Relaxed structures from a DFT study of these cases:
- an O vacancy with added NH near the interface of amorphous Al2O3 on amorphous InGaZnO4
- an O vacancy near the interface of amorphous Al2O3 on amorphous InGaZnO4

They can include metastable forms and reference structures, such as a clean host or a free molecule. Learned potentials proposed many of the starting structures, and made any amorphous part.

A periodic cell (Al52Ga20HIn20NO157Zn20, charge +3, net moment 1 μB), relaxed in r2SCAN:
271
Lattice="11 0 0 0 11 0 0 0 25.6374" pbc="T T T"
O 7.487 9.468 0.249
O 0.278 9.86 0.189
Ga 8.328 3.686 0.3
In 2.523 3.862 0.466
Zn 6.919 0.277 0.711
Zn 3.525 0.581 0.698
O 5.696 7.121 0.72
In 9.369 9.068 0.932
In 3.549 7.396 1.048
Ga 5.766 5.222 1.052
O 8.947 5.285 1.113
O 1.39 7.673 1.146
O 5.852 3.175 1.224
In 10.934 6.107 1.189
O 3.866 5.236 1.424
O 0.406 0.911 1.644
O 9.104 2.599 1.61
Zn 0.013 2.841 1.561
O 3.323 9.848 1.624
O 2.939 2.165 1.732
Zn 1.442 9.6 1.782
O 0.935 4.399 2.212
O 8.765 10.537 2.431
O 5.875 0.414 2.468
O 9.588 7.607 2.482
Ga 5.772 2.254 2.772
O 6.327 5.396 2.909
Zn 8.447 5.861 2.921
Ga 10.353 0.253 2.952
O 4.15 7.531 3.078
Zn 4.291 4.773 3.339
In 4.293 9.723 3.409
Ga 2.779 2.158 3.542
Zn 9.083 2.876 3.502
O 0.456 9.767 3.52
O 0.853 6.71 3.689
O 7.287 2.259 3.931
O 4.472 2.892 3.912
Ga 10.648 8.059 3.93
Ga 0.888 4.848 4.048
In 7.296 10.818 4.006
O 9.735 4.612 4.061
Zn 2.643 7.136 4.235
In 5.989 7.081 4.194
O 6.071 9.146 4.233
O 3.18 0.474 4.396
O 10.15 1.367 4.364
O 1.524 2.989 4.623
O 2.931 5.245 4.614
H 6.958 2.605 4.822
O 7.99 6.754 4.86
O 2.93 8.88 5.053
Zn 1.622 10.29 5.058
O 8.487 10.117 5.575
O 6.129 0.634 5.683
O 10.553 8.236 5.756
Ga 4.348 0.867 5.858
In 8.815 4.97 5.907
O 0.627 5.037 5.986
Zn 0.105 3.056 6.056
O 6.309 3.413 6.057
O 5.061 6.811 6.078
In 9.733 0.583 6.28
In 2.659 4.142 6.414
In 8.538 8.164 6.431
O 9.297 2.711 6.541
O 3.516 2.162 6.804
N 6.974 4.295 6.785
Zn 0.274 6.718 6.812
In 3.898 8.309 6.828
O 0.809 10.9 6.765
O 4.26 10.418 7.139
Zn 5.606 5.567 7.438
O 9.318 6.367 7.448
In 6.614 10.767 7.532
O 1.762 7.808 7.566
O 1.125 3.055 7.71
Zn 1.894 1.313 7.842
O 7.097 8.743 7.792
O 4.041 4.5 7.922
Ga 0.844 9.406 7.932
O 8.57 0.518 8.049
In 8.045 2.63 8.294
O 6.088 1.903 8.515
Ga 4.409 2.742 8.52
O 10.216 9.17 8.744
O 4.297 8.389 8.914
Ga 3.996 10.325 9.043
Zn 8.409 5.734 9.119
O 3.379 1.176 9.239
O 6.242 6.058 9.283
O 2.079 9.849 9.297
O 9.182 3.98 9.373
Zn 2.418 7.708 9.535
O 0.208 1.18 9.61
O 5.815 10.434 9.627
In 0.173 3.326 9.678
In 6.4 8.238 9.712
In 9.537 10.994 9.919
O 1.924 4.157 10.239
O 8.447 7.241 10.346
Ga 10.15 8.021 10.269
O 4.657 3.472 10.356
O 0.698 7.074 10.411
Zn 1.827 0.366 10.454
Zn 6.168 1.242 10.457
O 8.131 1.482 10.47
Ga 4.961 5.308 10.454
O 3.475 6.524 10.691
Ga 3.054 3.099 11.326
O 9.924 9.514 11.38
In 1.647 5.678 11.737
O 2.243 1.536 11.836
O 10.795 3.576 11.915
O 5.955 8.622 11.914
O 3.39 9.439 11.857
In 8.942 2.631 11.961
Ga 4.351 7.62 11.995
O 5.619 6.031 12.069
Zn 7.727 6.342 12.088
O 5.298 1.276 12.165
O 8.138 4.53 12.426
Zn 4.983 10.411 12.472
O 3.035 4.346 12.644
O 10.148 1.052 12.891
Ga 0.973 1.302 13.158
O 8.358 7.853 13.232
Ga 9.865 9.047 13.177
Ga 2.284 9.116 13.339
O 3.273 7.308 13.427
O 0.574 8.25 13.422
Zn 4.522 5.036 13.533
O 0.507 5.602 13.511
Ga 5.931 2.05 13.687
Al 10.921 3.977 13.683
O 7.806 2.171 13.787
Ga 6.754 8.512 13.818
O 1.546 10.761 13.932
O 5.932 3.84 14.025
Al 7.76 4.119 14.111
O 6.248 10.257 14.069
O 1.014 2.734 14.268
Al 0.603 6.927 14.639
O 9.534 9.924 14.716
O 9.493 3.882 14.774
In 9.314 1.019 14.899
O 7.476 5.644 15.039
O 3.159 9.232 15.051
O 5.76 7.672 15.207
Al 3.67 7.522 15.326
O 5.307 1.482 15.358
O 4.191 5.745 15.388
O 1.994 6.741 15.641
O 10.225 7.215 15.661
Al 2.018 10.447 15.685
Al 6.162 10.966 15.696
O 3.092 3.441 15.825
Al 5.872 5.752 15.907
Al 1.409 2.578 16.064
Al 2.493 5.074 16.124
Al 8.645 6.511 16.103
O 7.803 0.295 16.249
Al 9.89 8.96 16.212
O 2.263 1.05 16.26
O 10.573 1.907 16.373
Al 4.61 2.8 16.419
O 0.719 4.295 16.395
O 8.21 8.266 16.375
O 0.555 9.643 16.368
Al 9.897 3.608 16.649
O 5.785 4.126 16.783
O 5.533 9.777 16.811
Al 6.554 8.28 16.964
O 8.102 2.766 17.183
O 8.915 5.117 17.185
O 3.943 7.701 17.282
O 6.665 6.461 17.383
Al 7.318 4.247 17.647
O 2.763 10.204 17.646
Al 7.909 1.142 17.799
O 4.32 1.956 17.922
O 2.614 5.25 17.879
Al 4.208 9.33 17.874
Al 2.658 1.085 18.132
O 1.544 2.547 18.095
Al 1.032 9.592 18.08
Al 2.773 6.901 18.376
O 10.168 9.079 18.443
O 10.29 3.478 18.513
Al 1.149 4.328 18.491
O 1.399 7.964 18.582
O 6.493 0.546 18.668
O 9.355 0.792 18.738
Al 10.913 1.796 18.729
O 6.775 8.536 18.741
O 0.111 5.748 18.831
O 0.883 0.184 18.853
Al 9.47 5.032 19.213
Al 7.216 6.803 19.159
Al 10.707 7.421 19.249
O 7.471 4.727 19.333
O 8.953 6.83 19.322
Al 5.123 1.526 19.479
O 4.567 9.351 19.649
Al 9.49 10.268 19.629
Al 6.399 9.989 19.818
O 3.365 0.887 19.875
O 3.485 6.758 19.975
O 1.862 4.259 20.294
O 5.973 6.399 20.367
O 0.449 1.88 20.5
O 5.981 2.81 20.47
O 8.017 10.188 20.53
Al 0.986 0.163 20.735
Al 6.157 4.627 20.789
Al 4.863 7.77 20.764
O 5.583 0.36 20.901
O 9.777 4.697 20.938
O 2.104 9.745 20.857
Al 2.95 5.458 21.038
O 0.123 7.452 20.978
Al 3.781 10.485 20.954
O 10.471 10.29 21.056
Al 1.323 3.021 21.441
O 6.21 8.79 21.49
O 4.38 4.579 21.658
Al 6.585 1.666 21.828
Al 0.073 5.76 21.796
Al 1.687 8.141 21.755
O 3.63 8.217 22.031
O 8.258 2.326 22.247
O 1.839 6.264 22.155
Al 7.607 9.619 22.153
O 7.194 4.841 22.307
Al 8.876 4.168 22.376
O 2.695 2.441 22.492
O 1.001 0.403 22.56
O 0.464 3.978 22.622
O 3.888 10.923 22.771
Al 4.139 3.362 22.928
Al 10.617 10.177 22.853
O 9.064 9.041 23.007
O 7.006 0.097 23.056
O 9.801 5.894 23.095
O 5.608 2.391 23.158
Al 2.478 0.835 23.296
O 0.773 8.795 23.263
Al 4.142 7.872 23.646
Al 6.592 5.723 23.719
O 5.037 6.41 23.708
Al 9.276 7.413 23.752
Al 5.354 10.799 23.774
Al 8.674 1.66 23.852
O 9.986 0.49 24.18
O 9.319 3.505 24.209
O 7.586 7.126 24.239
Al 0.094 3.942 24.302
O 5.328 9.092 24.289
O 4.053 3.452 24.717
O 2.822 7.973 24.785
O 2.169 0.518 24.965
Al 5.716 2.613 25.045
Al 1.035 8.325 24.986
O 6.702 4.55 25.104
O 7.508 1.931 25.198
O 0.989 5.132 25.243
O 10.269 7.602 25.222
Al 6.519 8.169 25.22
O 5.192 0.787 25.276
O 0.619 2.565 25.293
Al 0.443 0.707 25.423

A periodic cell (Al52Ga20HIn20NO157Zn20, charge +1, net moment 1 μB), relaxed in r2SCAN:
271
Lattice="11 0 0 0 11 0 0 0 25.6374" pbc="T T T"
O 7.585 9.466 0.234
Ga 8.311 3.688 0.309
O 0.296 9.899 0.271
In 2.562 3.901 0.481
O 5.684 7.184 0.626
Zn 6.921 0.226 0.65
Zn 3.565 0.485 0.668
Ga 5.793 5.316 0.988
O 8.983 5.283 1.05
In 3.584 7.491 1.097
O 1.41 7.685 1.141
In 9.42 9.079 1.073
O 5.901 3.199 1.156
In 10.954 6.122 1.155
O 3.921 5.273 1.435
O 3.076 2.162 1.606
O 9.062 2.623 1.646
O 3.365 9.759 1.6
Zn 10.963 2.87 1.661
O 0.411 0.952 1.776
Zn 1.482 9.607 1.867
O 0.933 4.447 2.17
O 5.825 0.246 2.325
Ga 5.839 2.069 2.543
O 9.637 7.502 2.521
O 8.831 10.535 2.551
O 6.405 5.533 2.814
Zn 8.45 5.751 2.898
Ga 10.4 0.275 3.149
O 4.304 7.612 3.107
Zn 4.587 4.691 3.318
Ga 2.822 1.964 3.398
O 0.424 9.684 3.523
In 4.336 9.827 3.477
Zn 8.858 2.81 3.563
O 1.026 6.688 3.701
O 4.572 2.695 3.79
O 7.144 2.029 3.851
Ga 1.258 4.84 3.983
Ga 10.702 7.942 3.977
O 2.95 0.313 4.133
O 9.393 4.535 4.194
In 7.438 10.855 4.214
O 1.627 2.965 4.333
Zn 2.827 7.115 4.278
In 6.068 7.211 4.303
O 6.09 9.292 4.415
O 3.161 5.175 4.526
O 10.094 1.421 4.553
O 7.98 6.9 5.047
Zn 1.65 10.147 5.034
O 3.029 8.807 5.138
O 6.256 4.133 5.333
Ga 5.671 2.335 5.392
Zn 0.17 2.818 5.669
H 5.612 4.75 5.713
O 8.784 10.083 5.654
O 10.667 8.069 5.776
O 6.536 0.829 5.944
O 0.824 4.866 5.903
In 8.449 5.022 5.95
O 5.116 6.717 6.176
In 2.806 4.046 6.34
O 4.147 2.333 6.515
In 9.832 0.488 6.729
In 8.718 8.235 6.698
O 0.908 10.721 6.733
Zn 0.357 6.523 6.76
In 3.966 8.274 6.936
Zn 2.781 0.911 7.081
O 9.769 2.603 7.08
O 1.54 2.521 7.175
O 4.183 10.378 7.321
O 9.469 6.275 7.466
O 1.83 7.643 7.595
N 7.38 4.484 7.675
Zn 5.707 5.598 7.697
In 6.41 10.823 7.73
O 7.013 8.774 7.841
O 4.057 4.526 7.95
Ga 0.88 9.248 7.88
O 8.437 0.424 8.349
In 8.057 2.594 8.51
Ga 4.408 2.746 8.506
O 10.168 8.945 8.489
O 6.046 1.886 8.618
In 0.253 3.082 8.77
O 3.34 1.193 9.085
Zn 8.574 5.566 9.08
O 4.24 8.297 9.052
Ga 3.888 10.205 9.216
O 1.987 9.752 9.342
O 10.943 1.097 9.39
O 5.995 6.122 9.543
O 9.439 3.888 9.634
Zn 2.305 7.569 9.577
In 6.333 8.216 9.753
O 5.675 10.421 9.867
Zn 1.643 0.542 10.017
O 1.679 3.931 9.998
Ga 10.029 7.972 10.086
O 8.363 7.127 10.248
In 9.377 0.216 10.386
O 4.535 3.42 10.37
O 0.518 6.965 10.379
Zn 6.012 1.369 10.549
O 7.948 1.74 10.626
Ga 4.726 5.264 10.559
O 3.224 6.41 10.814
Ga 2.86 3.007 11.16
O 9.77 9.4 11.283
O 2.144 1.4 11.634
In 1.218 5.364 11.612
In 9.146 3.039 11.718
O 3.401 9.365 11.832
Zn 7.52 6.385 11.999
Ga 4.218 7.526 12.037
O 5.91 8.485 11.99
O 5.41 5.947 12.194
O 5.19 1.244 12.257
O 10.953 3.719 12.273
O 8.076 4.644 12.437
Zn 5.007 10.348 12.379
O 10.079 1.043 12.475
O 2.846 4.22 12.517
Ga 0.883 1.264 12.946
Ga 9.803 8.962 13.088
O 8.303 7.807 13.242
Ga 2.272 9.142 13.305
O 0.533 8.294 13.407
Zn 4.304 4.855 13.528
O 3.204 7.382 13.534
Ga 5.946 2.028 13.697
O 7.811 2.213 13.737
O 0.619 5.632 13.653
Ga 6.69 8.475 13.815
O 1.483 10.773 13.861
O 5.868 3.824 14.047
Al 0.051 4.026 14.079
Al 7.717 4.11 14.081
O 6.248 10.231 14.075
O 0.843 2.441 14.318
O 9.505 10.009 14.56
Al 0.645 7.015 14.65
In 9.303 1.117 14.774
O 9.409 3.85 14.842
O 7.438 5.628 15.052
O 3.092 9.282 15.097
O 5.714 7.648 15.241
Al 3.615 7.553 15.343
O 5.322 1.476 15.389
O 4.105 5.733 15.363
O 10.19 7.284 15.594
Al 1.91 10.481 15.608
Al 6.178 10.957 15.689
O 3.052 3.422 15.782
O 1.952 6.812 15.774
Al 5.807 5.751 15.854
O 0.658 4.276 16.022
Al 8.633 6.532 16.049
Al 9.815 9.029 16.04
Al 1.378 2.53 16.057
Al 2.43 5.074 16.08
O 7.829 0.336 16.22
O 2.233 1.022 16.292
O 8.17 8.299 16.334
Al 4.584 2.799 16.401
O 0.452 9.708 16.362
O 10.5 1.898 16.471
Al 9.79 3.601 16.667
O 5.722 4.15 16.788
O 5.518 9.782 16.81
Al 6.51 8.262 16.95
O 8.055 2.841 17.23
O 8.92 5.181 17.192
O 3.944 7.695 17.295
O 6.648 6.436 17.381
Al 7.267 4.357 17.624
O 2.719 10.201 17.714
Al 7.891 1.182 17.774
O 4.278 1.974 17.919
O 2.506 5.223 17.85
Al 4.172 9.34 17.857
O 1.521 2.607 18.043
Al 2.624 1.082 18.136
Al 0.976 9.614 18.076
Al 2.715 6.894 18.33
O 10.309 3.543 18.49
O 6.474 0.566 18.641
Al 10.873 1.817 18.648
O 1.366 7.979 18.562
O 10.179 9.123 18.56
Al 1.151 4.323 18.659
O 6.753 8.538 18.725
O 0.853 0.234 18.832
O 9.308 0.848 18.766
O 0.12 5.773 18.897
Al 9.455 5.077 19.215
Al 7.206 6.823 19.16
O 7.468 4.769 19.332
O 8.943 6.863 19.34
Al 10.695 7.469 19.281
Al 5.108 1.549 19.462
O 4.548 9.37 19.64
Al 9.474 10.33 19.658
Al 6.377 10.003 19.795
O 3.329 0.926 19.885
O 3.452 6.757 19.94
O 0.442 1.942 20.449
O 5.99 2.826 20.447
O 1.883 4.253 20.351
O 5.949 6.415 20.356
O 7.987 10.207 20.516
Al 0.967 0.221 20.718
Al 4.838 7.788 20.742
Al 6.16 4.645 20.777
O 5.561 0.382 20.878
O 9.78 4.724 20.94
O 2.068 9.781 20.856
Al 3.751 10.51 20.937
O 0.11 7.498 21.012
Al 2.953 5.492 21.058
O 10.44 10.387 21.09
Al 1.304 3.009 21.486
O 6.196 8.802 21.47
O 4.384 4.592 21.635
Al 6.601 1.677 21.805
Al 0.059 5.797 21.814
Al 1.67 8.187 21.775
O 3.609 8.236 22.018
Al 7.601 9.624 22.136
O 8.274 2.339 22.239
O 1.825 6.286 22.161
O 7.207 4.857 22.284
Al 8.891 4.185 22.384
O 0.997 0.495 22.535
O 2.697 2.473 22.519
O 0.429 3.974 22.643
O 3.864 10.941 22.754
Al 4.15 3.391 22.917
Al 10.618 10.248 22.876
O 6.998 0.112 23.01
O 9.068 9.079 22.994
O 5.615 2.411 23.123
O 9.795 5.939 23.102
Al 2.469 0.862 23.312
O 0.784 8.872 23.289
O 5.043 6.433 23.615
Al 4.152 7.897 23.638
Al 6.604 5.764 23.68
Al 5.352 10.826 23.718
Al 9.293 7.465 23.768
Al 8.709 1.697 23.853
O 10.008 0.516 24.204
O 9.322 3.517 24.205
O 7.592 7.166 24.197
O 5.361 9.126 24.248
Al 0.103 3.924 24.338
O 4.078 3.501 24.692
O 2.842 8.014 24.783
O 2.15 0.52 24.972
Al 5.72 2.63 25.006
Al 1.058 8.387 25.02
O 6.718 4.604 25.067
O 5.196 0.804 25.212
O 7.513 1.934 25.169
O 1.025 5.135 25.211
O 10.283 7.66 25.237
Al 6.564 8.226 25.187
O 0.586 2.569 25.368
Al 0.45 0.731 25.528

A periodic cell (Al52Ga20HIn20NO157Zn20, charge +1, net moment 1 μB), relaxed in r2SCAN:
271
Lattice="11 0 0 0 11 0 0 0 25.6374" pbc="T T T"
Ga 8.303 3.722 0.289
O 7.569 9.475 0.251
O 0.287 9.917 0.282
In 2.572 3.95 0.515
Zn 6.917 0.244 0.679
Zn 3.538 0.514 0.669
O 5.707 7.167 0.679
O 8.985 5.322 1.007
Ga 5.717 5.282 1.076
In 10.96 6.138 1.148
In 3.585 7.491 1.116
In 9.411 9.102 1.078
O 5.85 3.214 1.186
O 1.4 7.709 1.155
O 3.87 5.333 1.444
O 3.025 2.177 1.606
O 9.04 2.669 1.644
Zn 10.948 2.895 1.64
O 3.362 9.789 1.61
O 0.389 0.974 1.783
Zn 1.479 9.625 1.879
O 0.921 4.463 2.18
O 5.869 0.291 2.382
O 9.62 7.527 2.528
Ga 5.846 2.117 2.596
O 8.814 10.571 2.556
Zn 8.44 5.783 2.833
O 6.406 5.521 2.897
O 4.309 7.651 3.131
Ga 10.382 0.301 3.157
Ga 2.77 1.986 3.391
O 0.402 9.706 3.537
In 4.321 9.848 3.495
Zn 8.861 2.862 3.561
O 1.015 6.716 3.732
O 4.525 2.646 3.824
Zn 4.773 4.705 3.797
O 7.144 2.137 3.915
Ga 1.19 4.861 4.004
Ga 10.689 7.966 3.985
O 2.907 0.328 4.121
O 9.508 4.603 4.07
In 7.408 10.933 4.212
Zn 2.836 7.134 4.294
In 6.105 7.271 4.316
O 1.613 2.994 4.38
O 6.093 9.343 4.431
O 10.083 1.452 4.567
O 3.07 5.199 4.61
Zn 1.637 10.161 5.04
O 8.026 6.949 5.085
O 3.009 8.833 5.168
Ga 5.495 2.324 5.479
O 5.662 4.181 5.534
O 8.769 10.133 5.641
Zn 0.187 2.768 5.705
O 10.647 8.076 5.796
O 0.675 4.887 5.941
In 8.9 5.205 5.921
O 6.455 0.857 5.964
O 5.101 6.818 6.122
H 7.366 3.407 6.382
In 2.775 4.06 6.396
O 4.001 2.262 6.628
In 8.709 8.302 6.71
In 9.81 0.495 6.75
Zn 0.402 6.586 6.82
O 0.904 10.744 6.763
In 3.987 8.297 6.959
O 9.766 2.594 7.124
N 7.494 4.116 7.108
Zn 2.675 0.871 7.176
Zn 5.722 5.284 7.186
O 1.486 2.574 7.25
O 4.159 10.353 7.416
O 9.456 6.34 7.593
O 1.836 7.677 7.623
O 7.003 8.813 7.816
In 6.354 10.837 7.756
Ga 0.875 9.276 7.919
O 4.031 4.526 8.071
O 8.412 0.403 8.367
O 10.157 8.979 8.514
O 6.021 1.906 8.646
In 8.043 2.535 8.568
Ga 4.33 2.682 8.56
In 0.184 3.117 8.828
O 3.301 1.138 9.138
Zn 8.345 5.58 9.093
O 6.215 5.895 9.092
O 4.294 8.238 9.103
Ga 3.884 10.147 9.328
O 10.911 1.115 9.435
O 1.969 9.727 9.392
O 9.297 3.923 9.623
Zn 2.251 7.551 9.59
In 6.37 8.124 9.677
O 5.681 10.412 9.904
O 1.634 3.955 10.021
Zn 1.616 0.545 10.053
Ga 4.739 5.251 10.135
Ga 9.995 7.966 10.091
O 8.298 7.179 10.27
In 9.36 0.186 10.421
O 4.501 3.39 10.385
O 0.476 6.951 10.387
Zn 5.976 1.366 10.572
O 7.926 1.709 10.657
O 3.249 6.343 10.678
Ga 2.833 3.058 11.205
O 9.783 9.38 11.308
O 2.132 1.435 11.646
In 1.161 5.358 11.63
In 9.116 3.014 11.748
O 3.429 9.345 11.742
O 5.475 5.905 11.837
Ga 4.258 7.472 11.891
Zn 7.521 6.388 12.017
O 5.939 8.448 11.98
O 5.164 1.221 12.275
O 10.949 3.655 12.275
Zn 5.059 10.308 12.341
O 10.059 1.004 12.489
O 8.134 4.669 12.461
O 2.785 4.258 12.574
Ga 0.869 1.246 12.942
Ga 9.826 8.959 13.121
Ga 2.314 9.109 13.244
Zn 4.376 4.919 13.348
O 8.326 7.798 13.264
O 3.3 7.348 13.433
O 0.565 8.279 13.397
O 0.48 5.638 13.627
Ga 5.932 2.045 13.682
O 7.802 2.213 13.723
Ga 6.707 8.468 13.812
O 1.52 10.746 13.806
O 5.874 3.859 13.971
Al 0.036 3.999 14.092
Al 7.729 4.108 14.081
O 6.267 10.222 14.061
O 0.795 2.39 14.335
Al 0.621 7.001 14.645
O 9.529 9.998 14.599
In 9.307 1.113 14.781
O 9.397 3.8 14.861
O 7.45 5.621 15.048
O 3.11 9.244 15.034
O 5.721 7.632 15.223
O 4.13 5.704 15.297
Al 3.649 7.521 15.277
O 5.335 1.481 15.374
O 10.204 7.282 15.636
Al 1.933 10.457 15.555
O 1.985 6.779 15.683
Al 6.185 10.953 15.673
O 3.055 3.392 15.776
Al 5.811 5.727 15.834
O 0.672 4.264 15.982
Al 2.457 5.052 16.035
Al 1.384 2.51 16.058
Al 8.637 6.529 16.057
Al 9.829 9.025 16.104
O 7.828 0.342 16.216
O 2.235 0.992 16.272
O 8.166 8.289 16.333
O 0.495 9.688 16.335
Al 4.584 2.782 16.396
O 10.503 1.883 16.506
Al 9.776 3.579 16.682
O 5.73 4.129 16.762
O 5.525 9.771 16.791
Al 6.506 8.244 16.941
O 8.919 5.168 17.191
O 8.05 2.833 17.253
O 3.95 7.678 17.27
O 6.644 6.415 17.372
Al 7.259 4.355 17.628
O 2.748 10.188 17.706
Al 7.887 1.171 17.781
O 2.503 5.221 17.812
O 4.285 1.958 17.913
Al 4.192 9.319 17.852
O 1.533 2.595 18.026
Al 1.01 9.608 18.046
Al 2.633 1.062 18.123
Al 2.728 6.883 18.316
O 10.32 3.537 18.489
O 1.371 7.968 18.537
O 10.172 9.117 18.488
O 6.471 0.55 18.643
Al 10.876 1.8 18.623
Al 1.161 4.314 18.644
O 6.741 8.522 18.716
O 0.864 0.218 18.813
O 9.309 0.829 18.761
O 0.126 5.764 18.887
Al 9.459 5.071 19.209
Al 7.202 6.809 19.159
O 7.461 4.771 19.335
O 8.945 6.861 19.318
Al 10.702 7.461 19.255
Al 5.107 1.54 19.463
O 4.549 9.358 19.64
Al 9.475 10.305 19.638
Al 6.376 9.989 19.797
O 3.331 0.917 19.879
O 3.451 6.747 19.931
O 1.888 4.244 20.337
O 0.447 1.93 20.428
O 5.946 6.411 20.36
O 5.979 2.825 20.452
O 7.992 10.18 20.509
Al 0.971 0.211 20.703
Al 4.833 7.781 20.747
Al 6.149 4.644 20.795
O 5.56 0.375 20.878
O 9.765 4.73 20.939
O 2.076 9.775 20.853
Al 3.757 10.507 20.939
O 0.109 7.503 20.989
Al 2.945 5.487 21.056
O 10.45 10.36 21.064
Al 1.297 3.003 21.474
O 6.189 8.799 21.471
O 4.374 4.594 21.648
Al 6.585 1.676 21.817
Al 0.046 5.804 21.808
Al 1.666 8.185 21.774
O 3.606 8.22 22.025
Al 7.593 9.622 22.139
O 8.259 2.339 22.241
O 1.812 6.284 22.151
O 7.193 4.861 22.306
Al 8.877 4.189 22.386
O 0.989 0.49 22.52
O 2.689 2.468 22.512
O 0.422 3.972 22.631
O 3.863 10.936 22.762
Al 4.136 3.39 22.93
Al 10.611 10.245 22.862
O 6.986 0.109 23.015
O 9.062 9.079 22.991
O 5.602 2.411 23.134
O 9.792 5.951 23.098
Al 2.458 0.857 23.306
O 0.78 8.874 23.287
O 5.033 6.433 23.645
Al 6.59 5.758 23.719
Al 4.144 7.898 23.653
Al 5.346 10.822 23.744
Al 9.283 7.469 23.779
Al 8.695 1.701 23.858
O 9.995 0.516 24.193
O 9.311 3.53 24.194
O 7.586 7.165 24.215
Al 0.1 3.927 24.329
O 5.358 9.12 24.27
O 4.061 3.499 24.703
O 2.836 8.03 24.797
O 2.131 0.524 24.965
Al 5.708 2.645 25.025
Al 1.054 8.406 25.027
O 6.692 4.594 25.101
O 5.19 0.807 25.236
O 7.501 1.946 25.179
O 1.017 5.136 25.21
O 10.28 7.679 25.24
Al 6.556 8.215 25.219
O 0.551 2.568 25.361
Al 0.433 0.742 25.527
